Relaxed structures from a DFT study of NiAl3 (Pnma)

They can include metastable forms and reference structures, such as a clean host or a free molecule. Learned potentials proposed many of the starting structures, and made any amorphous part.

A crystal (NiAl3), relaxed in rev-vdW-DF2:
{"group": "Pnma", "cell": {"a": 6.595, "b": 7.365, "c": 4.816}, "sites": [["Al", "4c", 0.0064, 0.25, 0.9161], ["Al", "8d", 0.1711, 0.0549, 0.3626], ["Ni", "4c", 0.1299, 0.75, 0.5564]]}
